Relaxed structures from a DFT study of these cases:
- an O vacancy with added 2 H near the interface of amorphous HfO2 on amorphous In2O3
- an O vacancy near the interface of amorphous HfO2 on amorphous In2O3

They can include metastable forms and reference structures, such as a clean host or a free molecule. Learned potentials proposed many of the starting structures, and made any amorphous part.

A periodic cell (H2Hf40In52O157, charge +4), relaxed in HSE06:
251
Lattice="11 0 0 0 11 0 0 0 26.2338" pbc="T T T"
O 7.756 3.771 0.017
Hf 5.772 5.402 0.336
O 9.523 7.266 0.326
Hf 7.684 8.176 0.253
O 5.741 9.436 0.317
O 0.038 4.559 0.395
In 1.881 5.65 0.429
O 4.022 6.34 0.43
In 9.741 0.304 0.639
O 0.976 0.851 0.617
O 7.644 1.009 0.73
O 2.715 3.674 0.971
O 2.704 9.708 1.09
In 4.097 8.213 1.268
In 5.687 0.326 1.441
In 0.749 2.908 1.445
O 3.751 1.286 1.62
O 6.676 6.982 1.553
O 8.582 9.482 1.626
O 1.652 7.181 1.948
In 10.81 8.287 1.853
O 9.86 2.014 1.957
In 7.876 2.865 2.084
O 5.614 4.546 2.121
In 2.087 0.16 2.471
O 6.092 1.973 2.707
In 4.221 3.046 2.721
O 0.973 4.7 2.912
O 0.269 10.053 3.031
O 8.208 4.673 3.187
O 1.306 1.933 3.318
O 4.344 7.468 3.275
In 7.524 9.312 3.346
O 5.633 10.21 3.306
In 6.351 6.036 3.433
In 10.145 5.323 3.598
In 2.4 6.377 3.691
O 10.099 7.412 3.664
In 10.255 1.519 4.018
O 8.233 2.025 4.145
O 3.507 4.506 4.133
O 7.206 7.637 4.394
O 2.696 10.552 4.52
In 1.625 3.57 4.641
In 6.338 0.969 4.65
O 4.34 2.026 4.69
In 4.266 9.043 4.752
O 10.447 3.467 4.922
In 0.82 9.533 4.985
O 7.933 10.477 4.977
O 2.298 7.996 5.138
In 8.111 3.765 5.308
O 6.324 5.097 5.373
O 1.328 5.57 5.512
In 8.956 7.546 5.53
O 10.765 0.445 5.702
O 9.219 5.532 5.687
In 4.784 3.714 5.846
In 3.243 0.855 6.152
O 5.126 10.723 6.168
O 6.683 2.489 6.265
O 1.878 2.523 6.426
O 10.388 8.843 6.408
O 4.652 7.949 6.559
In 9.069 10.53 6.665
In 10.817 4.775 6.812
In 2.655 6.701 6.843
In 5.992 6.365 7.139
O 7.61 7.873 7.125
O 4.164 5.221 7.193
O 4.243 2.327 7.52
In 0.413 1.563 7.576
O 9.911 3.085 7.716
O 1.965 10.883 7.678
In 5.747 9.402 7.787
In 6.079 1.433 7.961
O 1.542 4.944 8.086
O 7.482 10.804 8.058
O 10.223 0.042 8.41
O 1.652 7.647 8.378
In 2.982 3.602 8.544
O 9.895 5.921 8.465
O 7.25 5.182 8.579
In 0.563 9.363 8.55
In 8.294 7.185 8.964
O 5.917 7.733 9.043
O 4.81 10.93 9.075
O 1.617 2.094 9.416
In 9.109 3.975 9.411
In 0.7 6.141 9.506
O 9.747 8.72 9.57
In 2.817 0.32 9.663
O 6.512 2.289 9.792
In 8.743 10.845 9.942
O 4.118 4.383 10.049
In 6.139 4.356 10.129
O 1.6 9.831 10.446
O 10.789 4.511 10.546
O 9.469 1.827 10.625
O 6.886 10.065 10.846
In 5.643 0.78 11
O 8.016 7.239 11.072
In 5.939 7.962 11.053
In 0.478 2.61 11.153
O 7.979 4.22 11.251
O 0.761 7.009 11.377
O 3.67 1.021 11.495
In 9.876 8.144 11.601
O 5.831 5.808 11.715
O 2.031 4.107 11.924
O 3.851 7.439 11.923
In 3.792 5.189 11.956
In 2.106 8.579 12.007
O 9.278 10.182 11.96
In 8.42 2.522 12.39
In 0.303 5.244 12.614
O 6.845 1.139 12.677
In 7.713 5.759 12.723
O 1.006 1.382 12.841
O 10.322 3.478 12.986
O 6.123 8.679 13.037
In 3.016 2.195 13.139
In 7.473 10.226 13.077
O 4.614 3.492 13.203
O 9.565 6.665 13.172
O 0.298 8.875 13.195
In 10.583 10.838 13.41
O 3.164 9.034 13.888
O 9.254 1.454 14.05
Hf 4.675 7.732 14.024
O 7.344 3.719 14.18
O 3.904 5.835 14.204
O 1.685 3.635 14.416
O 0.816 6.213 14.442
O 6.526 6.267 14.446
Hf 0.121 2.478 14.717
O 8.979 9.397 14.725
Hf 5.414 4.339 14.821
Hf 10.455 7.702 14.806
O 3.718 0.79 14.858
O 0.53 0.373 15.209
In 2.261 10.277 15.232
Hf 2.312 5.281 15.457
O 7.04 0.522 15.607
Hf 8.048 2.393 15.62
O 9.798 3.715 15.683
O 5.566 8.3 15.772
O 0.977 8.534 15.816
O 3.652 3.824 16.006
O 9.119 6.573 16.02
Hf 5.043 0.922 16.322
O 5.994 2.791 16.279
Hf 7.091 6.956 16.377
O 3.163 7.207 16.45
H 5.445 9.088 16.401
Hf 8.464 10.356 16.525
O 9.441 1.147 16.574
O 1.011 2.345 16.659
O 5.685 5.482 16.673
H 3.921 6.888 16.962
Hf 9.456 4.872 17.256
O 1.611 5.006 17.309
O 7.66 8.658 17.284
O 5.397 10.24 17.363
O 2.038 10.355 17.398
Hf 0.208 0.702 17.513
O 8.079 3.416 17.472
O 10.263 9.797 17.494
Hf 1.806 8.251 17.633
Hf 2.611 3.116 17.682
O 3.765 1.329 17.787
Hf 6.295 4.202 18.033
O 0.143 7.168 18.075
O 7.713 5.834 18.162
O 4.435 3.672 18.556
O 7.961 10.839 18.589
O 10.545 4.382 18.815
O 1.495 1.528 19.034
O 5.572 7.642 18.996
Hf 9.839 8.557 19.047
Hf 6.456 9.515 18.981
O 10.093 1.497 19.094
O 2.739 6.814 19.128
Hf 2.914 0.111 19.393
Hf 1.062 5.72 19.396
O 2.135 9.163 19.526
O 2.126 3.875 19.612
O 8.049 8.155 19.7
O 4.636 9.992 20.046
O 6.119 4.58 20.114
Hf 0.188 2.872 20.164
Hf 6.939 6.585 20.321
Hf 3.875 8.016 20.326
O 10.312 9.97 20.289
Hf 8.747 0.687 20.357
Hf 4.167 3.566 20.528
O 10.954 7.407 20.506
O 3.902 1.563 20.607
O 7.071 1.902 20.593
O 7.061 10.309 21.01
O 8.469 5.273 21.088
O 0.289 4.87 21.19
O 9.475 2.55 21.316
O 1.829 10.877 21.327
O 5.331 7.125 21.422
Hf 0.829 9.142 21.637
Hf 5.644 0.745 21.67
Hf 7.44 3.615 21.763
O 3.22 4.704 21.87
O 2.615 8.033 21.915
O 1.048 2.454 21.997
Hf 9.863 6.455 22.073
O 7.812 7.504 22.113
O 5.357 2.886 22.197
O 9.2 0.198 22.337
O 9.986 8.532 22.663
O 4.169 10.996 22.787
Hf 2.35 1.067 22.937
O 6.368 5.018 22.914
Hf 8.053 9.58 22.852
Hf 1.341 4.399 22.994
O 0.722 6.459 23.072
Hf 10.107 1.826 23.301
Hf 6.268 6.994 23.395
O 6.694 0.478 23.492
O 8.111 2.94 23.52
Hf 4.415 4.445 23.564
O 6.125 9.01 23.575
O 2.95 2.877 23.779
O 4.404 6.5 23.813
O 1.127 9.122 23.756
O 0.69 0.683 23.942
O 10.709 3.704 23.939
Hf 2.518 7.358 23.923
O 9.362 6.285 24.053
O 2.477 5.242 24.475
Hf 4.942 10.345 24.582
Hf 10.429 7.999 24.737
O 8.516 9.056 24.775
O 3.067 0.5 24.92
O 3.459 8.95 24.895
O 9.233 1.242 25.036
Hf 7.308 1.907 25.11
O 6.832 6.654 25.309
O 5.099 3.851 25.382
In 9.443 4.714 25.387
O 5.427 1.119 25.628
O 1.23 7.383 25.553
Hf 1.7 10.164 25.571
In 3.572 2.298 25.884
O 10.813 9.559 26.221

A periodic cell (H2Hf40In52O157, charge +2), relaxed in HSE06:
251
Lattice="11 0 0 0 11 0 0 0 26.2338" pbc="T T T"
O 10.859 9.499 0.044
O 9.492 7.166 0.307
Hf 7.689 8.132 0.269
O 5.777 9.46 0.295
O 10.983 4.537 0.432
Hf 5.547 5.514 0.366
O 3.845 6.46 0.535
In 9.811 0.238 0.638
O 1.042 0.847 0.573
In 1.765 5.684 0.643
O 7.726 0.851 0.734
O 2.709 3.676 0.994
O 2.74 9.71 1.119
In 5.728 0.347 1.41
In 0.763 2.887 1.423
In 4.227 8.307 1.397
O 3.783 1.287 1.612
O 6.493 7.13 1.647
O 8.636 9.328 1.715
O 9.906 1.954 1.917
In 10.707 8.335 1.939
In 7.952 2.852 2.051
O 5.574 4.613 2.129
O 1.488 7.25 2.1
In 2.118 0.162 2.475
O 6.126 2.022 2.637
In 4.209 3.071 2.709
O 1.027 4.759 2.909
O 8.299 4.705 3.016
O 0.215 10.169 3.094
O 1.363 1.955 3.298
O 5.648 10.208 3.254
In 6.583 5.903 3.447
O 4.189 7.58 3.369
In 7.475 9.202 3.384
In 10.174 5.32 3.628
In 2.357 6.456 3.805
O 10.06 7.425 3.77
In 10.299 1.439 3.945
O 8.271 2.01 4.108
O 3.504 4.505 4.178
O 7.204 7.555 4.491
O 2.674 10.562 4.518
In 6.358 0.961 4.564
O 4.368 2.006 4.65
In 1.602 3.601 4.664
O 10.463 3.422 4.796
In 4.215 9.057 4.854
In 0.799 9.574 5.046
O 7.908 10.447 4.961
O 2.233 8.039 5.32
O 6.427 5 5.409
In 8.315 3.57 5.528
O 1.312 5.571 5.586
O 10.73 0.457 5.706
O 9.242 5.466 5.688
In 8.979 7.493 5.655
In 4.814 3.714 5.805
In 3.226 0.868 6.125
O 6.706 2.389 6.216
O 5.102 10.683 6.156
O 1.847 2.536 6.45
O 10.373 8.874 6.477
O 4.649 7.903 6.601
In 9.026 10.537 6.663
In 10.793 4.896 6.992
In 2.634 6.712 7.003
In 6.02 6.322 7.125
O 4.188 5.187 7.229
O 7.598 7.826 7.21
O 9.679 3.072 7.45
In 0.362 1.544 7.543
O 4.241 2.32 7.452
O 1.916 10.867 7.615
In 6.029 1.329 7.838
In 5.758 9.314 7.829
O 7.441 10.74 8.043
O 1.572 4.986 8.157
O 10.138 6.428 8.277
O 10.175 0.048 8.408
In 2.963 3.564 8.491
O 7.3 5.125 8.59
O 1.747 7.655 8.629
In 0.416 9.227 8.589
In 8.342 7.094 9.046
O 4.76 10.915 8.979
O 5.837 7.631 9.073
In 8.726 3.439 9.335
O 1.552 2.112 9.388
In 2.717 0.279 9.569
O 6.667 2.332 9.571
In 0.688 6.032 9.719
O 9.618 8.802 9.713
O 10.428 4.351 10.015
In 8.7 10.758 9.985
O 4.062 4.098 10.14
In 6.052 4.415 10.12
O 1.42 9.926 10.459
O 9.374 1.765 10.636
In 5.695 0.736 10.804
O 6.816 9.98 10.762
In 0.401 2.889 11.076
O 7.935 7.213 11.121
In 5.832 7.959 11.079
O 3.716 0.911 11.316
O 7.811 4.187 11.296
O 1.646 4.733 11.507
O 0.468 7.132 11.472
O 5.707 5.828 11.666
In 9.664 8.229 11.813
In 3.643 5.225 11.903
O 3.669 7.42 11.892
In 1.94 8.598 11.94
O 9.099 10.276 12.103
In 8.329 2.54 12.408
O 6.76 1.163 12.505
O 1.064 1.612 12.741
In 7.636 5.771 12.721
O 10.254 3.642 12.859
In 3.183 1.946 12.979
In 0.203 5.498 12.967
O 5.897 8.715 13.032
O 4.443 3.517 13.1
In 10.62 0.012 13.29
O 0.134 9.009 13.338
In 7.262 10.279 13.259
O 9.43 6.735 13.367
O 3.043 9.169 13.655
O 9.325 1.56 14.024
O 3.84 5.81 14.075
Hf 4.414 7.774 14.068
O 7.239 3.617 14.183
O 1.501 4.061 14.262
O 6.437 6.201 14.42
O 3.784 0.874 14.649
Hf 0.164 2.673 14.602
Hf 5.319 4.329 14.76
O 0.682 6.469 14.796
O 8.569 9.232 14.754
O 0.593 0.57 15.131
In 2.32 10.405 15.111
O 6.967 0.461 15.189
Hf 10.347 8.026 15.151
Hf 2.343 5.51 15.532
Hf 8.025 2.294 15.584
O 5.653 8.427 15.626
O 9.715 3.658 15.676
O 1.07 8.889 15.816
O 3.571 3.842 15.932
O 3.234 7.335 16.059
Hf 5.035 0.907 16.236
O 5.93 2.7 16.24
O 9.048 6.511 16.16
Hf 7.039 6.897 16.344
H 5.201 8.805 16.385
H 3.547 9.903 16.466
Hf 8.118 10.168 16.544
O 9.222 0.891 16.618
O 0.938 2.5 16.599
O 5.673 5.385 16.636
O 9.866 9.127 16.969
Hf 9.349 4.808 17.283
O 1.788 5.106 17.41
Hf 2.178 8.431 17.407
Hf 0.13 0.868 17.459
O 8.017 3.301 17.465
O 7.328 8.484 17.496
O 6.173 10.783 17.459
O 3.613 1.177 17.603
Hf 2.583 3.166 17.675
Hf 6.241 4.09 18.015
O 1.331 10.328 18.024
O 0.609 7.401 18.125
O 7.585 5.723 18.195
O 4.43 3.445 18.561
O 10.594 4.486 18.758
O 8.486 10.302 18.811
O 1.496 1.704 18.952
Hf 10.099 8.672 18.98
O 10.07 1.577 19.063
O 3.211 9.074 19.102
Hf 6.531 9.7 19.119
Hf 2.905 0.15 19.395
Hf 1.192 5.823 19.401
O 5.802 7.895 19.44
O 3.09 6.397 19.529
O 2.139 3.92 19.646
O 8.918 7.38 19.839
O 4.947 10.731 19.938
Hf 0.217 2.958 20.147
O 6.129 4.519 20.079
Hf 7.101 6.46 20.262
O 10.492 10.021 20.392
Hf 8.925 0.594 20.458
Hf 4.11 3.65 20.545
Hf 3.99 7.741 20.532
O 7.198 1.817 20.609
O 0.381 7.539 20.593
O 3.656 1.7 20.793
O 7.19 10.25 21.055
O 0.27 4.946 21.16
O 8.446 5.167 21.244
O 1.958 10.734 21.214
O 9.582 2.485 21.35
O 5.427 6.706 21.52
Hf 5.641 0.777 21.57
Hf 7.45 3.521 21.837
Hf 0.835 9.141 21.831
Hf 9.865 6.57 21.89
O 1.093 2.495 21.977
O 3.204 4.724 21.957
O 7.79 7.563 22.049
O 5.378 2.862 22.139
O 2.721 8.097 22.052
O 9.259 0.156 22.416
O 9.978 8.542 22.692
O 4.248 10.95 22.75
Hf 2.486 1.096 22.816
Hf 8.017 9.575 22.923
Hf 1.317 4.462 23
O 0.675 6.492 23.128
O 6.436 4.828 23.151
Hf 10.223 1.792 23.295
Hf 6.411 6.841 23.414
O 6.759 0.332 23.522
O 8.194 2.79 23.515
Hf 4.417 4.42 23.627
O 6.119 8.87 23.622
O 0.81 0.576 23.762
O 3.008 2.833 23.81
O 9.278 6.255 23.935
O 1.117 9.028 23.894
O 10.762 3.662 23.99
O 4.511 6.46 23.977
Hf 2.57 7.311 24.043
O 2.488 5.224 24.471
Hf 4.995 10.316 24.564
Hf 10.434 7.883 24.748
O 8.531 9.002 24.831
O 3.125 0.472 24.876
O 3.476 8.94 24.935
O 9.369 1.138 25.031
Hf 7.436 1.775 25.118
In 9.426 4.71 25.343
O 6.853 6.572 25.419
O 4.994 3.907 25.507
O 5.486 1.129 25.604
O 1.214 7.275 25.613
Hf 1.758 10.153 25.581
In 3.572 2.267 25.892
O 7.875 3.57 26.198

A periodic cell (H2Hf40In52O157, charge +2), relaxed in HSE06:
251
Lattice="11 0 0 0 11 0 0 0 26.2338" pbc="T T T"
O 10.836 9.493 0.024
O 9.49 7.151 0.294
Hf 7.679 8.113 0.264
O 5.738 9.422 0.313
O 10.97 4.546 0.441
Hf 5.606 5.465 0.379
O 3.893 6.406 0.507
In 9.783 0.224 0.649
O 1.014 0.849 0.568
In 1.787 5.661 0.583
O 7.697 0.858 0.747
O 2.694 3.662 0.98
O 2.694 9.728 1.083
In 4.114 8.277 1.339
In 5.704 0.314 1.425
In 0.746 2.884 1.421
O 3.77 1.278 1.614
O 6.586 7.028 1.626
O 8.632 9.338 1.687
O 9.892 1.947 1.922
In 10.745 8.312 1.903
In 7.93 2.825 2.067
O 5.585 4.572 2.148
O 1.554 7.236 2.055
In 2.1 0.16 2.466
O 6.112 1.987 2.655
In 4.207 3.047 2.723
O 1.03 4.75 2.912
O 8.28 4.643 3.12
O 0.228 10.136 3.079
O 1.353 1.95 3.294
O 4.221 7.565 3.321
O 5.661 10.198 3.285
In 7.506 9.213 3.379
In 6.562 5.908 3.456
In 10.182 5.314 3.624
O 10.077 7.412 3.726
In 2.381 6.43 3.78
In 10.299 1.437 3.958
O 8.269 1.973 4.11
O 3.507 4.502 4.174
O 7.226 7.56 4.472
O 2.692 10.557 4.516
In 6.362 0.947 4.588
O 4.366 2.01 4.666
In 1.604 3.591 4.665
O 10.459 3.417 4.803
In 4.245 9.052 4.815
In 0.823 9.56 5.032
O 7.934 10.432 4.97
O 2.264 8.019 5.278
In 8.287 3.613 5.442
O 6.416 5.024 5.414
O 1.321 5.564 5.58
In 8.999 7.501 5.633
O 10.764 0.45 5.705
O 9.258 5.477 5.686
In 4.815 3.72 5.816
In 3.242 0.862 6.139
O 6.716 2.42 6.207
O 5.127 10.706 6.158
O 1.867 2.525 6.442
O 10.403 8.862 6.455
O 4.678 7.925 6.575
In 9.066 10.526 6.663
In 10.809 4.892 6.983
In 2.647 6.711 6.979
In 6.036 6.341 7.134
O 4.2 5.205 7.231
O 7.63 7.842 7.193
O 4.258 2.333 7.468
O 9.746 3.075 7.489
In 0.388 1.556 7.555
O 1.946 10.871 7.651
In 6.061 1.357 7.842
In 5.788 9.336 7.808
O 7.473 10.763 8.03
O 1.59 4.983 8.16
O 10.157 6.41 8.278
O 10.215 0.044 8.408
In 2.997 3.583 8.519
O 7.323 5.137 8.592
O 1.769 7.664 8.599
In 0.477 9.258 8.615
In 8.37 7.11 9.031
O 5.879 7.647 9.046
O 4.792 10.929 8.986
In 8.776 3.482 9.339
O 1.589 2.121 9.405
In 2.756 0.287 9.605
O 6.692 2.348 9.578
In 0.72 6.059 9.705
O 9.662 8.809 9.702
In 8.736 10.769 9.971
In 6.085 4.426 10.131
O 10.457 4.4 10.092
O 4.093 4.145 10.158
O 1.483 9.92 10.517
O 9.419 1.776 10.617
O 6.866 10.003 10.749
In 5.732 0.751 10.803
In 0.442 2.893 11.082
O 7.966 7.219 11.104
In 5.853 7.967 11.054
O 3.759 0.946 11.341
O 7.851 4.199 11.286
O 1.693 4.737 11.537
O 0.527 7.156 11.469
O 5.755 5.829 11.705
O 3.76 7.456 11.746
In 9.711 8.224 11.792
In 3.675 5.296 11.916
In 2.045 8.583 12.006
O 9.177 10.268 12.092
In 8.385 2.55 12.385
O 6.814 1.188 12.492
O 1.079 1.609 12.749
In 7.67 5.774 12.722
O 10.273 3.627 12.868
In 0.191 5.487 12.908
In 3.187 1.954 13.014
O 6.037 8.743 13.008
O 4.398 3.575 13.147
In 10.694 0.002 13.273
In 7.357 10.328 13.251
O 9.452 6.757 13.354
O 0.211 8.999 13.389
O 3.159 9.031 13.777
O 9.339 1.543 14.016
O 7.225 3.671 14.154
O 3.862 5.92 14.174
Hf 4.732 7.817 14.179
O 1.503 3.996 14.276
O 6.482 6.217 14.437
Hf 0.152 2.622 14.633
O 3.762 0.839 14.652
O 0.698 6.465 14.698
Hf 5.304 4.367 14.772
O 8.616 9.257 14.783
O 0.627 0.466 15.138
Hf 10.417 8.044 15.143
O 6.956 0.508 15.165
In 2.363 10.272 15.213
Hf 2.271 5.451 15.49
Hf 7.99 2.351 15.551
O 9.713 3.693 15.646
O 5.729 8.353 15.786
O 1.197 8.66 15.93
O 3.537 3.872 15.957
Hf 4.996 0.891 16.234
O 5.888 2.728 16.222
O 9.126 6.602 16.191
Hf 7.043 6.986 16.379
O 3.305 7.17 16.459
H 3.582 9.894 16.543
Hf 8.101 10.263 16.513
O 9.165 0.999 16.607
O 0.882 2.41 16.607
O 5.613 5.473 16.661
H 4.076 6.778 16.895
O 10.041 9.565 16.951
Hf 9.354 4.84 17.251
O 1.579 5.061 17.328
O 7.978 3.369 17.41
O 6.157 10.733 17.401
Hf 0.064 0.744 17.451
O 3.614 1.236 17.617
O 7.72 8.492 17.631
Hf 2.504 3.175 17.673
Hf 2.094 8.388 17.705
Hf 6.198 4.123 17.994
O 1.428 10.338 18.056
O 7.563 5.747 18.188
O 0.368 7.443 18.186
O 4.363 3.52 18.56
O 10.493 4.464 18.801
Hf 9.766 8.701 18.826
O 8.364 10.456 18.809
O 1.475 1.727 18.96
O 10.07 1.526 19.085
Hf 6.461 9.743 19.108
O 2.852 6.668 19.24
O 3.266 9.177 19.235
Hf 2.9 0.223 19.417
Hf 1.023 5.824 19.42
O 5.776 7.897 19.367
O 2.094 3.992 19.633
O 8.926 7.283 19.91
O 4.975 10.891 19.888
O 6.105 4.504 20.061
Hf 0.183 2.934 20.157
Hf 7.078 6.443 20.243
O 10.38 9.903 20.285
Hf 8.887 0.61 20.472
Hf 4.078 3.639 20.55
Hf 3.931 7.7 20.498
O 7.179 1.825 20.639
O 0.413 7.42 20.702
O 3.576 1.726 20.843
O 7.142 10.238 21.064
O 0.21 4.9 21.194
O 1.861 10.757 21.213
O 8.39 5.153 21.265
O 9.55 2.478 21.366
O 5.385 6.689 21.46
Hf 5.632 0.787 21.602
Hf 0.762 9.116 21.762
Hf 7.418 3.521 21.86
O 3.178 4.77 21.921
Hf 9.826 6.544 21.894
O 1.05 2.478 21.991
O 7.735 7.568 22.047
O 2.701 8.088 22.013
O 5.347 2.864 22.143
O 9.275 0.122 22.41
O 9.942 8.519 22.674
O 4.217 10.928 22.734
Hf 2.448 1.081 22.814
Hf 7.996 9.556 22.917
Hf 1.285 4.439 23.017
O 6.387 4.834 23.152
O 0.636 6.454 23.183
Hf 10.192 1.783 23.314
Hf 6.359 6.848 23.394
O 6.738 0.343 23.522
O 8.169 2.798 23.539
Hf 4.377 4.429 23.628
O 6.091 8.876 23.624
O 0.787 0.595 23.826
O 2.965 2.848 23.782
O 1.083 9.03 23.84
O 9.24 6.243 23.939
O 4.454 6.479 23.908
O 10.74 3.647 24.016
Hf 2.531 7.319 24.008
O 2.47 5.221 24.484
Hf 4.963 10.307 24.563
Hf 10.419 7.863 24.728
O 8.517 8.987 24.819
O 3.112 0.482 24.861
O 3.437 8.943 24.918
O 9.326 1.129 25.042
Hf 7.401 1.779 25.135
In 9.405 4.717 25.358
O 6.817 6.582 25.384
O 4.989 3.886 25.487
Hf 1.705 10.173 25.535
O 5.465 1.104 25.616
O 1.214 7.301 25.611
In 3.559 2.26 25.889
O 7.829 3.599 26.225
